Relaxed structures from a DFT study of TiCl4 adsorbed on amorphous HfO2 with 6.7 F per nm²

They can include metastable forms and reference structures, such as a clean host or a free molecule. Learned potentials proposed many of the starting structures, and made any amorphous part.

A slab (Cl4F8H6Hf28O55Ti), relaxed in r2SCAN+rVV10 with the first 49 atoms held:
102
Lattice="11.0452 0 0 -0.3012 10.8186 0 0 0 34" pbc="T T F"
H 3.936 6.808 5
O 4.146 7.473 5.655
H 0.503 1.544 6.021
H 2.618 3.776 6.006
O 1.034 0.885 6.479
O 1.971 3.436 6.627
H 6.892 8.544 6.691
O 1.544 9.102 6.869
O 9.528 8.735 7.066
Hf 3.057 7.979 7.209
H 4.377 10.627 7.22
O 2.018 6.307 7.3
O 4.565 9.685 7.311
O 6.901 8.257 7.61
Hf -0.088 9.996 7.559
O 10.165 4.413 7.75
Hf 2.333 1.742 7.914
O 4.261 1.958 7.916
Hf 1.026 4.792 7.981
H 6.879 6.044 7.958
O 9.872 0.572 8.287
O 6.962 5.309 8.578
O 7.571 2.533 8.751
Hf 8.725 8.243 8.782
O 1.72 0.124 8.932
Hf 5.617 9.168 9.042
O 1.548 3.061 9.13
Hf 8.717 4.309 9.109
O 3.958 7.954 9.117
Hf 5.618 2.347 9.356
O 9.403 6.454 9.389
O 10.53 9.066 9.431
O 5.564 0.263 9.567
Hf 8.797 1.012 9.78
O 7.66 9.826 9.836
O 0.983 5.385 9.872
O 5.046 4.194 9.951
O 6.887 7.56 9.973
O 9.74 2.813 10.215
Hf 6.206 5.764 10.69
O 1.466 8.172 10.661
Hf 0.733 10.249 10.7
Hf -0.152 6.857 10.828
Hf 0.517 3.438 10.92
O 7.726 4.499 10.956
O 4.279 2.079 11.061
O 6.846 1.814 11.203
Hf 3.387 7.977 11.179
O 5.192 9.052 11.168
O 10.017 0.21 11.234
O 1.063 1.512 11.445
O 4.188 6.157 11.366
O 10.272 5.039 11.597
O 2.807 10.182 11.583
Hf 5.143 0.322 11.683
Hf 7.372 8.701 11.735
Hf 4.024 3.949 11.816
O 9.405 8.143 11.78
O 2.044 4.201 12.178
O 6.87 6.83 12.383
O 6.682 10.456 12.504
Hf 7.399 3.189 12.594
O 5.769 4.383 12.628
O 0.448 9.932 12.723
O 0.375 6.868 12.899
Hf 10.746 1.093 13.01
O 8.844 1.802 13.24
O 0.019 3.171 13.195
O 2.968 8.095 13.233
O 4.386 0.196 13.637
O 3.713 2.788 13.572
Hf 10.252 5.134 13.579
Hf 10.116 8.609 13.728
Hf 2.266 10.015 13.689
O 8.275 4.75 13.775
O 7.877 8.675 13.882
O 6.505 1.911 14.044
Hf 1.909 3.463 14.142
Hf 7.846 0.203 14.155
Hf 7.48 6.635 14.257
O 9.536 10.512 14.273
O 1.43 1.072 14.406
O 3.239 5.231 14.448
Hf 1.848 6.87 14.414
O 9.476 6.833 14.592
F 5.438 7.196 14.65
O 0.796 5.124 14.825
O 0.905 8.601 14.813
Hf 4.787 1.738 15.008
F 5.243 3.813 15.48
F 6.35 10.652 15.645
Hf 4.611 5.675 15.804
F 2.756 2.647 15.903
F 6.758 5.807 16.012
F 3.132 7.195 16.031
Cl 10.703 2.658 16.2
Cl 2.955 10.411 16.186
Ti 1.285 1.069 16.454
F 5.178 1.701 16.879
Cl 10.718 10.255 17.1
F 4.201 5.369 17.614
Cl 1.992 1.662 18.447

A slab (Cl4F8H6Hf28O55Ti), relaxed in r2SCAN+rVV10 with the first 49 atoms held:
102
Lattice="11.0452 0 0 -0.3012 10.8186 0 0 0 34" pbc="T T F"
H 3.936 6.808 5
O 4.146 7.473 5.655
H 0.503 1.544 6.021
H 2.618 3.776 6.006
O 1.034 0.885 6.479
O 1.971 3.436 6.627
H 6.892 8.544 6.691
O 1.544 9.102 6.869
O 9.528 8.735 7.066
Hf 3.057 7.979 7.209
H 4.377 10.627 7.22
O 2.018 6.307 7.3
O 4.565 9.685 7.311
O 6.901 8.257 7.61
Hf -0.088 9.996 7.559
O 10.165 4.413 7.75
Hf 2.333 1.742 7.914
O 4.261 1.958 7.916
Hf 1.026 4.792 7.981
H 6.879 6.044 7.958
O 9.872 0.572 8.287
O 6.962 5.309 8.578
O 7.571 2.533 8.751
Hf 8.725 8.243 8.782
O 1.72 0.124 8.932
Hf 5.617 9.168 9.042
O 1.548 3.061 9.13
Hf 8.717 4.309 9.109
O 3.958 7.954 9.117
Hf 5.618 2.347 9.356
O 9.403 6.454 9.389
O 10.53 9.066 9.431
O 5.564 0.263 9.567
Hf 8.797 1.012 9.78
O 7.66 9.826 9.836
O 0.983 5.385 9.872
O 5.046 4.194 9.951
O 6.887 7.56 9.973
O 9.74 2.813 10.215
Hf 6.206 5.764 10.69
O 1.466 8.172 10.661
Hf 0.733 10.249 10.7
Hf -0.152 6.857 10.828
Hf 0.517 3.438 10.92
O 7.726 4.499 10.956
O 4.279 2.079 11.061
O 6.846 1.814 11.203
Hf 3.387 7.977 11.179
O 5.192 9.052 11.168
O 9.968 0.184 11.246
O 0.992 1.503 11.345
O 4.186 6.145 11.364
Hf 5.149 0.309 11.65
O 10.29 5.046 11.606
O 2.789 10.194 11.573
Hf 7.384 8.711 11.746
Hf 4.026 3.962 11.803
O 9.402 8.123 11.809
O 2.042 4.116 12.184
O 6.867 6.837 12.388
O 6.699 10.461 12.536
Hf 7.374 3.173 12.625
O 5.765 4.372 12.659
O 0.432 9.896 12.717
O 0.395 6.86 12.927
Hf 10.749 1.07 12.977
O -0.054 3.151 13.239
O 2.963 8.1 13.231
O 8.797 1.767 13.302
O 3.779 2.767 13.544
O 4.432 0.176 13.554
Hf 10.281 5.132 13.59
Hf 2.227 10.116 13.749
O 8.295 4.733 13.757
Hf 10.138 8.603 13.754
O 7.872 8.673 13.928
O 1.532 1.198 14.018
Hf 1.898 3.328 14.125
Hf 7.845 0.219 14.201
O 6.453 1.866 14.164
Hf 7.489 6.615 14.252
O 9.552 10.506 14.285
O 3.286 5.212 14.393
Hf 1.894 6.863 14.403
O 9.482 6.819 14.616
F 5.461 7.143 14.697
O 0.825 5.034 14.841
Hf 4.581 1.653 14.937
O 0.94 8.619 14.86
F 2.992 10.813 15.613
F 5.187 3.631 15.69
F 6.03 10.554 15.666
Hf 4.621 5.576 15.783
F 2.829 2.681 15.87
F 6.768 5.636 15.939
F 3.159 7.125 16.046
Cl 8.664 0.693 16.873
F 4.235 5.344 17.624
Cl 5.028 1.334 17.666
Cl 6.124 8.477 17.693
Ti 6.419 10.655 17.667
Cl 7.221 0.117 19.769

A slab (Cl4F8H6Hf28O55Ti), relaxed in r2SCAN+rVV10 with the first 49 atoms held:
102
Lattice="11.0452 0 0 -0.3012 10.8186 0 0 0 34" pbc="T T F"
H 3.936 6.808 5
O 4.146 7.473 5.655
H 0.503 1.544 6.021
H 2.618 3.776 6.006
O 1.034 0.885 6.479
O 1.971 3.436 6.627
H 6.892 8.544 6.691
O 1.544 9.102 6.869
O 9.528 8.735 7.066
Hf 3.057 7.979 7.209
H 4.377 10.627 7.22
O 2.018 6.307 7.3
O 4.565 9.685 7.311
O 6.901 8.257 7.61
Hf -0.088 9.996 7.559
O 10.165 4.413 7.75
Hf 2.333 1.742 7.914
O 4.261 1.958 7.916
Hf 1.026 4.792 7.981
H 6.879 6.044 7.958
O 9.872 0.572 8.287
O 6.962 5.309 8.578
O 7.571 2.533 8.751
Hf 8.725 8.243 8.782
O 1.72 0.124 8.932
Hf 5.617 9.168 9.042
O 1.548 3.061 9.13
Hf 8.717 4.309 9.109
O 3.958 7.954 9.117
Hf 5.618 2.347 9.356
O 9.403 6.454 9.389
O 10.53 9.066 9.431
O 5.564 0.263 9.567
Hf 8.797 1.012 9.78
O 7.66 9.826 9.836
O 0.983 5.385 9.872
O 5.046 4.194 9.951
O 6.887 7.56 9.973
O 9.74 2.813 10.215
Hf 6.206 5.764 10.69
O 1.466 8.172 10.661
Hf 0.733 10.249 10.7
Hf -0.152 6.857 10.828
Hf 0.517 3.438 10.92
O 7.726 4.499 10.956
O 4.279 2.079 11.061
O 6.846 1.814 11.203
Hf 3.387 7.977 11.179
O 5.192 9.052 11.168
O 10.033 0.173 11.206
O 4.194 6.138 11.338
O 1.067 1.515 11.446
O 10.248 5.057 11.563
O 2.806 10.134 11.552
Hf 5.206 0.329 11.686
Hf 7.39 8.702 11.749
Hf 4.017 3.959 11.848
O 9.433 8.172 11.824
O 2.029 4.091 12.178
O 6.865 6.841 12.415
O 6.746 10.451 12.498
Hf 7.398 3.171 12.595
O 5.758 4.328 12.661
O 0.492 10.038 12.796
Hf 10.719 1.138 12.938
O 0.369 6.848 12.892
O -0.067 3.212 13.141
O 8.819 1.72 13.152
O 3.033 8.022 13.226
Hf 10.22 5.141 13.547
O 4.449 0.029 13.582
Hf 2.362 9.846 13.649
O 3.605 2.559 13.73
O 8.254 4.747 13.77
Hf 10.152 8.592 13.774
O 6.501 1.814 13.943
O 7.906 8.73 13.944
O 3.275 5.247 14.058
Hf 7.864 0.193 14.216
Hf 1.902 3.465 14.193
Hf 7.434 6.608 14.302
Hf 1.876 6.747 14.386
O 9.65 10.57 14.427
O 9.45 6.832 14.587
O 0.9 1.511 14.715
F 5.339 6.965 14.683
O 0.743 5.089 14.844
O 0.966 8.535 14.764
Hf 4.848 1.526 15.022
F 5.408 3.604 15.345
F 6.069 10.672 15.511
Hf 4.523 5.322 15.758
F 2.91 3.796 16.029
F 6.733 5.639 15.961
Cl 2.687 10.655 16.014
Ti 10.98 0.816 16.136
F 2.994 6.815 16.087
Cl 8.853 1.73 16.281
F 5.011 1.697 16.921
Cl 10.499 9.682 17.18
F 4.525 5.386 17.639
Cl 0.724 2.109 17.705
